Relaxed structures from a DFT study of interstitial C at the (011) twin boundary in C54 TiSi2

They can include metastable forms and reference structures, such as a clean host or a free molecule. Learned potentials proposed many of the starting structures, and made any amorphous part.

A slab (128 Si and 64 Ti atoms), relaxed in r2SCAN with the first 40 atoms held:
192
Lattice="9.5577 5.9227 0 -9.5577 5.9227 0 0 0 36.36" pbc="T T F"
Si 0.636 0.672 14.702
Si -5.349 3.63 14.705
Si -0.57 3.63 14.705
Si 4.209 3.63 14.705
Si -4.143 6.595 14.702
Si 0.636 6.595 14.702
Si 5.415 6.595 14.702
Si -0.57 9.553 14.705
Si -2.964 2.669 15.547
Si 1.815 2.669 15.547
Si -6.527 5.633 15.548
Si -1.748 5.633 15.548
Si 3.031 5.633 15.548
Si 7.81 5.633 15.548
Si -2.964 8.592 15.547
Si 1.815 8.592 15.547
Ti -0.604 1.732 16.701
Ti -4.108 4.691 16.7
Ti 0.671 4.692 16.7
Ti 5.45 4.691 16.7
Ti -5.383 7.656 16.701
Ti -0.604 7.655 16.701
Ti 4.175 7.655 16.701
Ti 0.671 10.614 16.7
Si -2.963 2.673 17.856
Si 1.816 2.673 17.856
Si -6.526 5.635 17.856
Si -1.747 5.635 17.856
Si 3.032 5.635 17.856
Si 7.811 5.635 17.856
Si -2.963 8.596 17.856
Si 1.816 8.596 17.856
Si 0.637 0.671 18.694
Si -5.348 3.632 18.695
Si -0.569 3.632 18.695
Si 4.21 3.632 18.695
Si -4.142 6.594 18.694
Si 0.637 6.594 18.694
Si 5.416 6.594 18.694
Si -0.569 9.555 18.695
Si -0.214 3.078 6.498
Si 4.565 3.078 6.498
Si -0.213 9 6.498
Si 4.565 9.001 6.498
Si -5.43 5.34 6.906
Si -0.651 5.341 6.905
Si 4.128 5.34 6.906
Si -0.651 11.263 6.906
Ti -2.95 4.286 7.746
Ti 1.828 4.286 7.746
Ti 6.607 4.286 7.747
Ti 1.828 10.209 7.746
Ti -1.767 1.413 7.801
Ti -6.546 7.336 7.801
Ti -1.768 7.336 7.801
Ti 3.011 7.336 7.801
Si -8.889 6.335 8.734
Si -4.111 6.335 8.734
Si 0.668 6.335 8.734
Si 5.447 6.335 8.734
Si -5.333 3.397 8.818
Si -0.554 3.397 8.818
Si 4.225 3.397 8.818
Si -0.554 9.319 8.818
Si -2.967 2.441 9.727
Si 1.812 2.441 9.727
Si -6.502 5.354 9.726
Si -1.723 5.354 9.726
Si 3.056 5.354 9.725
Si 7.835 5.354 9.726
Si -2.967 8.363 9.727
Si 1.812 8.363 9.727
Ti -0.564 1.477 10.703
Ti -4.131 4.471 10.728
Ti 0.648 4.471 10.728
Ti 5.426 4.471 10.728
Ti -5.343 7.4 10.703
Ti -0.564 7.4 10.703
Ti 4.215 7.4 10.703
Ti 0.648 10.394 10.728
Si -1.752 3.527 11.686
Si 3.026 3.527 11.686
Si -7.726 6.507 11.668
Si -2.947 6.507 11.668
Si 1.831 6.507 11.668
Si 6.61 6.507 11.668
Si -1.752 9.45 11.686
Si 3.026 9.45 11.686
Si 0.622 2.517 12.719
Si -5.333 5.481 12.723
Si -0.554 5.481 12.723
Si 4.225 5.48 12.723
Si -4.157 8.44 12.719
Si 0.621 8.44 12.719
Si 5.4 8.44 12.719
Si -0.554 11.403 12.723
Ti -1.749 1.593 13.671
Ti -2.965 4.554 13.672
Ti 1.814 4.554 13.672
Ti 6.593 4.553 13.672
Ti -6.528 7.516 13.67
Ti -1.749 7.516 13.67
Ti 3.03 7.516 13.67
Ti 1.814 10.476 13.672
Ti -1.745 1.593 19.727
Ti -2.966 4.556 19.728
Ti 1.812 4.554 19.727
Ti 6.591 4.557 19.728
Ti -6.524 7.518 19.729
Ti -1.745 7.517 19.729
Ti 3.033 7.519 19.729
Ti 1.813 10.478 19.728
Si 0.623 2.526 20.682
Si -5.333 5.487 20.683
Si -0.557 5.486 20.682
Si 4.223 5.489 20.682
Si -4.156 8.45 20.682
Si 0.623 8.45 20.685
Si 5.402 8.451 20.683
Si -0.557 11.41 20.682
Si -1.759 3.537 21.724
Si 3.025 3.539 21.723
Si -7.733 6.499 21.723
Si -2.958 6.498 21.725
Si 1.822 6.498 21.721
Si 6.599 6.501 21.724
Si -1.758 9.461 21.726
Si 3.022 9.465 21.727
Ti -0.564 1.499 22.681
Ti -4.153 4.458 22.689
Ti 0.632 4.46 22.678
Ti 5.407 4.457 22.679
Ti -5.341 7.417 22.677
Ti -0.566 7.413 22.677
Ti 4.215 7.422 22.68
Ti 0.626 10.384 22.681
Si -2.955 2.424 23.644
Si 1.828 2.419 23.637
Si -6.542 5.387 23.642
Si -1.757 5.374 23.641
Si 3.022 5.379 23.632
Si 7.8 5.378 23.637
Si -2.957 8.339 23.638
Si 1.815 8.341 23.632
Si 0.638 0.461 24.664
Si -5.343 3.439 24.684
Si -0.551 3.425 24.677
Si 4.222 3.428 24.678
Si -4.157 6.383 24.685
Si 0.629 6.377 24.666
Si 5.4 6.372 24.662
Si -0.567 9.331 24.67
Ti -1.737 1.414 25.641
Ti 1.824 4.333 25.636
Ti 6.6 4.354 25.647
Ti -1.761 7.304 25.635
Ti 3.021 7.334 25.628
Ti 1.818 10.263 25.646
Ti -2.957 4.359 25.662
Ti -6.526 7.337 25.653
Si -0.58 5.282 26.607
Si 4.18 5.288 26.613
Si -4.134 8.249 26.629
Si 0.645 8.233 26.644
Si 5.41 8.253 26.625
Si -0.565 11.208 26.582
Si 0.652 2.31 26.68
Si -5.349 5.307 26.672
Si 1.806 6.247 27.521
Si -7.728 6.255 27.549
Si 6.56 6.288 27.479
Si 3.024 3.309 27.641
Si -1.726 9.22 27.616
Si 3.045 9.214 27.618
Si -1.687 3.329 27.684
Si -2.959 6.294 27.688
Ti 4.157 7.147 28.546
Ti -4.104 4.213 28.562
Ti 0.568 4.306 28.61
Ti 5.43 4.283 28.568
Ti -0.553 7.142 28.644
Ti -5.375 7.237 28.594
Ti 0.577 10.218 28.599
Ti -0.59 1.131 28.655
Si 1.771 8.213 29.446
Si 1.666 2.284 29.476
Si -1.917 5.045 29.494
Si -2.827 8.189 29.519
Si -1.766 10.579 29.689
Si 2.196 5.94 29.83
Si 6.452 6.605 29.789
Si -7.346 5.967 29.859

A slab (1 C, 128 Si and 64 Ti atoms), relaxed in r2SCAN with the first 40 atoms held:
193
Lattice="9.5577 5.9227 0 -9.5577 5.9227 0 0 0 36.36" pbc="T T F"
Si 0.636 0.672 14.702
Si -5.349 3.63 14.705
Si -0.57 3.63 14.705
Si 4.209 3.63 14.705
Si -4.143 6.595 14.702
Si 0.636 6.595 14.702
Si 5.415 6.595 14.702
Si -0.57 9.553 14.705
Si -2.964 2.669 15.547
Si 1.815 2.669 15.547
Si -6.527 5.633 15.548
Si -1.748 5.633 15.548
Si 3.031 5.633 15.548
Si 7.81 5.633 15.548
Si -2.964 8.592 15.547
Si 1.815 8.592 15.547
Ti -0.604 1.732 16.701
Ti -4.108 4.691 16.7
Ti 0.671 4.692 16.7
Ti 5.45 4.691 16.7
Ti -5.383 7.656 16.701
Ti -0.604 7.655 16.701
Ti 4.175 7.655 16.701
Ti 0.671 10.614 16.7
Si -2.963 2.673 17.856
Si 1.816 2.673 17.856
Si -6.526 5.635 17.856
Si -1.747 5.635 17.856
Si 3.032 5.635 17.856
Si 7.811 5.635 17.856
Si -2.963 8.596 17.856
Si 1.816 8.596 17.856
Si 0.637 0.671 18.694
Si -5.348 3.632 18.695
Si -0.569 3.632 18.695
Si 4.21 3.632 18.695
Si -4.142 6.594 18.694
Si 0.637 6.594 18.694
Si 5.416 6.594 18.694
Si -0.569 9.555 18.695
Si -0.213 3.077 6.499
Si 4.566 3.077 6.499
Si -0.213 9 6.499
Si 4.565 9 6.499
Si -5.429 5.34 6.906
Si -0.651 5.339 6.906
Si 4.128 5.34 6.906
Si -0.651 11.262 6.906
Ti -2.95 4.285 7.747
Ti 1.829 4.285 7.747
Ti 6.608 4.285 7.747
Ti 1.829 10.208 7.747
Ti -1.767 1.413 7.801
Ti -6.546 7.336 7.801
Ti -1.767 7.335 7.802
Ti 3.011 7.335 7.801
Si -8.889 6.334 8.734
Si -4.11 6.335 8.734
Si 0.669 6.334 8.735
Si 5.447 6.335 8.734
Si -5.333 3.396 8.818
Si -0.554 3.396 8.818
Si 4.225 3.396 8.818
Si -0.554 9.319 8.818
Si -2.967 2.44 9.727
Si 1.812 2.44 9.727
Si -6.502 5.354 9.726
Si -1.723 5.353 9.726
Si 3.056 5.354 9.726
Si 7.835 5.354 9.726
Si -2.966 8.363 9.727
Si 1.812 8.363 9.727
Ti -0.564 1.477 10.703
Ti -4.131 4.471 10.728
Ti 0.648 4.471 10.729
Ti 5.427 4.471 10.728
Ti -5.343 7.4 10.703
Ti -0.564 7.4 10.704
Ti 4.215 7.4 10.704
Ti 0.648 10.393 10.729
Si -1.753 3.527 11.686
Si 3.027 3.527 11.686
Si -7.726 6.507 11.668
Si -2.947 6.507 11.668
Si 1.832 6.507 11.668
Si 6.61 6.507 11.668
Si -1.753 9.45 11.686
Si 3.027 9.449 11.686
Si 0.622 2.517 12.719
Si -5.333 5.48 12.723
Si -0.554 5.48 12.723
Si 4.224 5.48 12.723
Si -4.157 8.44 12.719
Si 0.622 8.44 12.719
Si 5.401 8.44 12.719
Si -0.554 11.403 12.723
Ti -1.749 1.593 13.671
Ti -2.965 4.553 13.673
Ti 1.814 4.553 13.672
Ti 6.593 4.554 13.672
Ti -6.528 7.516 13.671
Ti -1.749 7.516 13.67
Ti 3.03 7.516 13.671
Ti 1.814 10.476 13.672
Ti -1.745 1.596 19.729
Ti -2.966 4.555 19.73
Ti 1.814 4.557 19.727
Ti 6.591 4.556 19.728
Ti -6.523 7.517 19.728
Ti -1.746 7.518 19.728
Ti 3.035 7.517 19.729
Ti 1.812 10.478 19.726
Si 0.623 2.529 20.682
Si -5.335 5.488 20.682
Si -0.555 5.488 20.681
Si 4.223 5.487 20.683
Si -4.155 8.449 20.686
Si 5.402 8.449 20.683
Si 0.623 8.45 20.682
Si -0.555 11.412 20.679
Si -1.757 3.543 21.729
Si 3.022 3.54 21.724
Si -7.739 6.493 21.719
Si -2.956 6.497 21.723
Si 1.82 6.502 21.724
Si 6.601 6.502 21.723
Si -1.753 9.463 21.72
Si 3.02 9.456 21.72
Ti -0.564 1.498 22.677
Ti -4.15 4.458 22.681
Ti 0.627 4.463 22.682
Ti 5.411 4.463 22.683
Ti -5.345 7.418 22.684
Ti -0.563 7.423 22.681
Ti 4.216 7.423 22.68
Ti 0.626 10.375 22.674
Si -2.956 2.425 23.646
Si 1.811 2.412 23.618
Si -6.54 5.364 23.63
Si -1.76 5.386 23.649
Si 3.02 5.393 23.639
Si 7.802 5.383 23.634
Si -2.942 8.338 23.63
Si 1.827 8.345 23.64
Si 0.621 0.44 24.663
Si -5.336 3.431 24.696
Si -0.574 3.446 24.674
Si 4.219 3.412 24.655
Si -4.135 6.374 24.672
Si 0.62 6.399 24.683
Si 5.408 6.393 24.667
Si -0.556 9.362 24.689
Ti 6.596 4.347 25.618
Ti 1.793 4.373 25.619
Ti -6.526 7.277 25.586
Ti -1.751 1.414 25.658
Ti -2.949 4.343 25.672
Ti -1.74 7.326 25.656
Ti 3.013 7.335 25.66
Ti 1.829 10.269 25.661
Si 0.646 2.288 26.545
Si -5.333 5.29 26.621
Si 4.202 5.333 26.607
Si -4.091 8.223 26.611
Si 0.655 8.237 26.632
Si -0.583 11.217 26.639
Si -0.532 5.298 26.71
Si 5.424 8.243 26.687
Si 3.15 3.252 27.3
Si 6.577 6.222 27.546
Si -2.93 6.247 27.562
Si -7.759 6.273 27.577
Si -1.75 9.242 27.609
Si -1.719 3.329 27.668
Si 1.826 6.215 27.714
Si 3.046 9.243 27.726
Ti 0.833 4.033 28.546
Ti -0.592 1.294 28.566
Ti 5.229 4.244 28.635
Ti -4.215 4.318 28.649
Ti -0.594 7.25 28.598
Ti -5.299 7.251 28.648
Ti 0.649 10.147 28.569
Ti 4.209 7.096 28.668
C 3.016 3.213 29.165
Si -3.069 2.25 29.437
Si 1.838 7.988 29.407
Si -2.969 8.34 29.521
Si -6.793 5.379 29.604
Si 1.852 1.768 29.666
Si 2.865 5.097 29.682
Si 7.021 5.893 29.828
Si -2.706 6.076 29.892

A slab (1 C, 128 Si and 64 Ti atoms), relaxed in r2SCAN with the first 40 atoms held:
193
Lattice="9.5577 5.9227 0 -9.5577 5.9227 0 0 0 36.36" pbc="T T F"
Si 0.636 0.672 14.702
Si -5.349 3.63 14.705
Si -0.57 3.63 14.705
Si 4.209 3.63 14.705
Si -4.143 6.595 14.702
Si 0.636 6.595 14.702
Si 5.415 6.595 14.702
Si -0.57 9.553 14.705
Si -2.964 2.669 15.547
Si 1.815 2.669 15.547
Si -6.527 5.633 15.548
Si -1.748 5.633 15.548
Si 3.031 5.633 15.548
Si 7.81 5.633 15.548
Si -2.964 8.592 15.547
Si 1.815 8.592 15.547
Ti -0.604 1.732 16.701
Ti -4.108 4.691 16.7
Ti 0.671 4.692 16.7
Ti 5.45 4.691 16.7
Ti -5.383 7.656 16.701
Ti -0.604 7.655 16.701
Ti 4.175 7.655 16.701
Ti 0.671 10.614 16.7
Si -2.963 2.673 17.856
Si 1.816 2.673 17.856
Si -6.526 5.635 17.856
Si -1.747 5.635 17.856
Si 3.032 5.635 17.856
Si 7.811 5.635 17.856
Si -2.963 8.596 17.856
Si 1.816 8.596 17.856
Si 0.637 0.671 18.694
Si -5.348 3.632 18.695
Si -0.569 3.632 18.695
Si 4.21 3.632 18.695
Si -4.142 6.594 18.694
Si 0.637 6.594 18.694
Si 5.416 6.594 18.694
Si -0.569 9.555 18.695
Si -0.212 3.062 6.498
Si -0.169 9.001 6.498
Si 4.587 8.97 6.505
Si 4.129 3.678 6.614
Si -4.112 7.517 6.603
Si -5.335 5.369 6.83
Si -0.637 5.322 6.944
Si -0.663 11.265 6.864
C 3.422 5.378 6.972
Ti 6.615 4.183 7.71
Ti -2.977 4.346 7.727
Ti 3.074 7.15 7.721
Ti 1.844 10.252 7.709
Ti -1.793 1.406 7.764
Ti 1.845 4.319 7.77
Ti -6.509 7.409 7.765
Ti -1.8 7.351 7.776
Si 0.662 0.426 8.696
Si 5.465 6.325 8.692
Si 0.671 6.376 8.739
Si -5.344 3.38 8.802
Si -0.599 3.407 8.815
Si -4.139 6.374 8.76
Si -0.534 9.306 8.807
Si 4.218 3.369 8.937
Si -2.975 2.429 9.709
Si -6.513 5.363 9.715
Si -1.744 5.382 9.725
Si 7.835 5.354 9.69
Si 1.838 8.368 9.671
Si 1.794 2.423 9.753
Si 3.027 5.338 9.823
Si -2.943 8.344 9.791
Ti -0.556 1.479 10.689
Ti -4.14 4.462 10.726
Ti 0.63 4.476 10.742
Ti 5.437 4.487 10.727
Ti -5.346 7.394 10.737
Ti -0.558 7.404 10.716
Ti 4.218 7.398 10.687
Ti 0.647 10.393 10.713
Si -1.759 3.525 11.679
Si 3.015 3.516 11.697
Si -7.734 6.506 11.664
Si -2.95 6.492 11.689
Si 1.82 6.521 11.675
Si 6.621 6.516 11.655
Si 3.019 9.45 11.67
Si -1.741 9.46 11.689
Si 0.618 2.513 12.723
Si -5.335 5.469 12.728
Si -0.558 5.478 12.732
Si 4.223 5.486 12.723
Si -4.149 8.445 12.724
Si 0.621 8.449 12.72
Si 5.397 8.433 12.714
Si -0.549 11.409 12.718
Ti -1.747 1.594 13.671
Ti -2.968 4.547 13.671
Ti 1.811 4.554 13.676
Ti 6.593 4.559 13.671
Ti -6.526 7.513 13.667
Ti -1.745 7.517 13.675
Ti 3.031 7.517 13.669
Ti 1.815 10.477 13.672
Ti -1.744 1.595 19.729
Ti -2.966 4.557 19.727
Ti 1.812 4.557 19.728
Ti 6.591 4.557 19.727
Ti -6.523 7.518 19.729
Ti -1.744 7.518 19.729
Ti 3.035 7.518 19.729
Ti 1.812 10.479 19.727
Si 0.623 2.529 20.683
Si -5.334 5.488 20.682
Si -0.556 5.487 20.681
Si 4.223 5.488 20.682
Si -4.155 8.452 20.683
Si 0.624 8.452 20.683
Si 5.402 8.452 20.683
Si -0.555 11.41 20.682
Si -1.756 3.54 21.724
Si 3.023 3.541 21.725
Si -7.737 6.497 21.721
Si -2.958 6.497 21.721
Si 1.821 6.497 21.721
Si 6.6 6.497 21.721
Si -1.756 9.463 21.724
Si 3.023 9.463 21.724
Ti -0.562 1.498 22.679
Ti -4.153 4.46 22.681
Ti 0.626 4.46 22.681
Ti 5.405 4.46 22.681
Ti -5.341 7.42 22.678
Ti -0.562 7.42 22.678
Ti 4.217 7.42 22.678
Ti 0.626 10.383 22.681
Si -2.954 2.422 23.635
Si 1.825 2.422 23.634
Si -6.539 5.382 23.639
Si -1.76 5.382 23.639
Si 3.019 5.382 23.639
Si 7.798 5.382 23.639
Si -2.954 8.345 23.635
Si 1.825 8.345 23.634
Si 0.633 0.456 24.668
Si -5.336 3.437 24.684
Si -0.557 3.437 24.684
Si 4.222 3.437 24.684
Si -4.145 6.379 24.667
Si 0.633 6.379 24.667
Si 5.412 6.379 24.667
Si -0.557 9.36 24.684
Ti -1.743 1.41 25.631
Ti -6.522 7.333 25.631
Ti -1.743 7.332 25.63
Ti 3.036 7.332 25.631
Ti -2.955 4.339 25.654
Ti 1.823 4.34 25.654
Ti 6.602 4.34 25.655
Ti 1.824 10.262 25.654
Si 0.665 2.294 26.633
Si -5.355 5.305 26.632
Si -0.576 5.305 26.632
Si 4.202 5.305 26.633
Si -4.114 8.217 26.633
Si 0.665 8.217 26.633
Si 5.444 8.217 26.633
Si -0.576 11.228 26.632
Si -7.723 6.259 27.54
Si -2.944 6.259 27.54
Si 1.835 6.259 27.54
Si 6.613 6.259 27.54
Si -1.721 3.275 27.624
Si 3.058 3.275 27.624
Si -1.721 9.198 27.624
Si 3.058 9.198 27.624
Ti -0.564 1.225 28.611
Ti -4.158 4.274 28.557
Ti 0.62 4.274 28.557
Ti 5.4 4.274 28.557
Ti -5.343 7.148 28.611
Ti -0.564 7.148 28.611
Ti 4.215 7.148 28.611
Ti 0.621 10.197 28.557
Si -3.042 2.278 29.452
Si 1.737 2.277 29.451
Si -3.041 8.2 29.451
Si 1.738 8.2 29.452
Si -7.384 5.939 29.86
Si -2.605 5.939 29.86
Si 2.174 5.939 29.86
Si 6.952 5.939 29.86

A slab (1 C, 128 Si and 64 Ti atoms), relaxed in r2SCAN with the first 40 atoms held:
193
Lattice="9.5577 5.9227 0 -9.5577 5.9227 0 0 0 36.36" pbc="T T F"
Si 0.636 0.672 14.702
Si -5.349 3.63 14.705
Si -0.57 3.63 14.705
Si 4.209 3.63 14.705
Si -4.143 6.595 14.702
Si 0.636 6.595 14.702
Si 5.415 6.595 14.702
Si -0.57 9.553 14.705
Si -2.964 2.669 15.547
Si 1.815 2.669 15.547
Si -6.527 5.633 15.548
Si -1.748 5.633 15.548
Si 3.031 5.633 15.548
Si 7.81 5.633 15.548
Si -2.964 8.592 15.547
Si 1.815 8.592 15.547
Ti -0.604 1.732 16.701
Ti -4.108 4.691 16.7
Ti 0.671 4.692 16.7
Ti 5.45 4.691 16.7
Ti -5.383 7.656 16.701
Ti -0.604 7.655 16.701
Ti 4.175 7.655 16.701
Ti 0.671 10.614 16.7
Si -2.963 2.673 17.856
Si 1.816 2.673 17.856
Si -6.526 5.635 17.856
Si -1.747 5.635 17.856
Si 3.032 5.635 17.856
Si 7.811 5.635 17.856
Si -2.963 8.596 17.856
Si 1.816 8.596 17.856
Si 0.637 0.671 18.694
Si -5.348 3.632 18.695
Si -0.569 3.632 18.695
Si 4.21 3.632 18.695
Si -4.142 6.594 18.694
Si 0.637 6.594 18.694
Si 5.416 6.594 18.694
Si -0.569 9.555 18.695
Si -4.865 3.024 6.54
Si 4.545 3.029 6.535
Si 0.345 2.46 6.784
Si 4.382 5.429 6.774
Si -0.574 4.865 6.899
Si -5.506 5.289 6.919
Si 0.573 8.057 6.897
Si -0.509 11.125 6.883
C -3.393 8.26 7.119
Ti -1.784 1.365 7.744
Ti -1.756 7.306 7.734
Ti -6.704 7.391 7.742
Ti 1.813 10.211 7.723
Ti 1.867 4.289 7.761
Ti 6.605 4.271 7.762
Ti -3.014 4.391 7.789
Ti 3.005 7.309 7.757
Si -4.176 6.723 8.288
Si 0.67 6.333 8.628
Si 0.602 0.468 8.669
Si -0.547 9.378 8.663
Si -5.358 3.407 8.806
Si -0.629 3.374 8.816
Si 5.426 6.346 8.771
Si 4.089 3.432 8.901
Si -2.973 2.427 9.706
Si -6.504 5.389 9.68
Si -1.799 5.397 9.749
Si 2.998 5.424 9.745
Si 1.821 8.359 9.736
Si 1.776 2.422 9.787
Si 7.821 5.386 9.753
Si -2.924 8.309 9.857
Ti -0.569 1.486 10.728
Ti -4.146 4.441 10.735
Ti 0.619 4.472 10.735
Ti 5.43 4.458 10.723
Ti -5.323 7.41 10.66
Ti -0.553 7.401 10.692
Ti 4.214 7.416 10.727
Ti 0.639 10.386 10.71
Si -1.765 3.515 11.692
Si 3.026 3.517 11.685
Si -7.724 6.496 11.668
Si -2.963 6.488 11.671
Si 1.821 6.491 11.69
Si 6.61 6.501 11.675
Si -1.724 9.456 11.696
Si 3.012 9.454 11.679
Si 0.627 2.512 12.73
Si -5.335 5.484 12.713
Si -0.562 5.479 12.726
Si 4.223 5.474 12.719
Si -4.156 8.443 12.712
Si 0.619 8.447 12.713
Si 5.399 8.431 12.734
Si -0.545 11.409 12.721
Ti -1.744 1.591 13.672
Ti -2.97 4.554 13.665
Ti 1.812 4.554 13.671
Ti 6.593 4.552 13.669
Ti -6.519 7.516 13.668
Ti -1.748 7.513 13.672
Ti 3.033 7.514 13.668
Ti 1.811 10.477 13.672
Ti -1.744 1.595 19.729
Ti -2.966 4.556 19.727
Ti 1.812 4.556 19.727
Ti 6.591 4.557 19.727
Ti -6.523 7.518 19.73
Ti -1.744 7.518 19.729
Ti 3.035 7.518 19.729
Ti 1.812 10.479 19.727
Si 0.623 2.53 20.684
Si -5.334 5.488 20.682
Si -0.556 5.488 20.682
Si 4.223 5.488 20.682
Si -4.155 8.452 20.683
Si 0.623 8.452 20.683
Si 5.403 8.452 20.684
Si -0.555 11.411 20.682
Si -1.756 3.541 21.724
Si 3.023 3.541 21.725
Si -7.737 6.497 21.721
Si -2.958 6.497 21.721
Si 1.821 6.496 21.721
Si 6.6 6.497 21.721
Si -1.756 9.463 21.724
Si 3.023 9.463 21.725
Ti -0.562 1.498 22.678
Ti -4.153 4.46 22.681
Ti 0.626 4.46 22.681
Ti 5.405 4.46 22.681
Ti -5.341 7.42 22.678
Ti -0.562 7.42 22.678
Ti 4.217 7.42 22.678
Ti 0.626 10.383 22.681
Si -2.954 2.422 23.634
Si 1.825 2.422 23.635
Si -6.539 5.382 23.639
Si -1.76 5.382 23.639
Si 3.019 5.382 23.639
Si 7.798 5.382 23.639
Si -2.954 8.345 23.634
Si 1.825 8.345 23.635
Si 0.633 0.456 24.667
Si -5.336 3.437 24.684
Si -0.557 3.437 24.684
Si 4.222 3.437 24.684
Si -4.146 6.379 24.667
Si 0.633 6.379 24.667
Si 5.412 6.379 24.668
Si -0.557 9.359 24.684
Ti -1.743 1.409 25.631
Ti -6.522 7.332 25.631
Ti -1.743 7.332 25.63
Ti 3.036 7.332 25.631
Ti -2.956 4.339 25.654
Ti 1.823 4.339 25.654
Ti 6.602 4.339 25.655
Ti 1.823 10.262 25.654
Si 0.665 2.294 26.633
Si -5.355 5.304 26.632
Si -0.576 5.304 26.632
Si 4.202 5.304 26.633
Si -4.114 8.217 26.633
Si 0.665 8.217 26.633
Si 5.443 8.217 26.633
Si -0.576 11.227 26.632
Si -7.723 6.258 27.54
Si -2.944 6.258 27.54
Si 1.834 6.258 27.54
Si 6.613 6.259 27.54
Si -1.722 3.275 27.624
Si 3.057 3.275 27.624
Si -1.721 9.197 27.624
Si 3.057 9.197 27.624
Ti -0.564 1.225 28.611
Ti -4.159 4.274 28.557
Ti 0.62 4.274 28.557
Ti 5.4 4.273 28.557
Ti -5.343 7.147 28.611
Ti -0.564 7.147 28.611
Ti 4.215 7.147 28.611
Ti 0.62 10.196 28.557
Si -3.043 2.277 29.452
Si 1.737 2.277 29.452
Si -3.042 8.199 29.452
Si 1.737 8.201 29.453
Si -7.384 5.939 29.859
Si -2.603 5.938 29.859
Si 2.173 5.939 29.86
Si 6.952 5.939 29.86
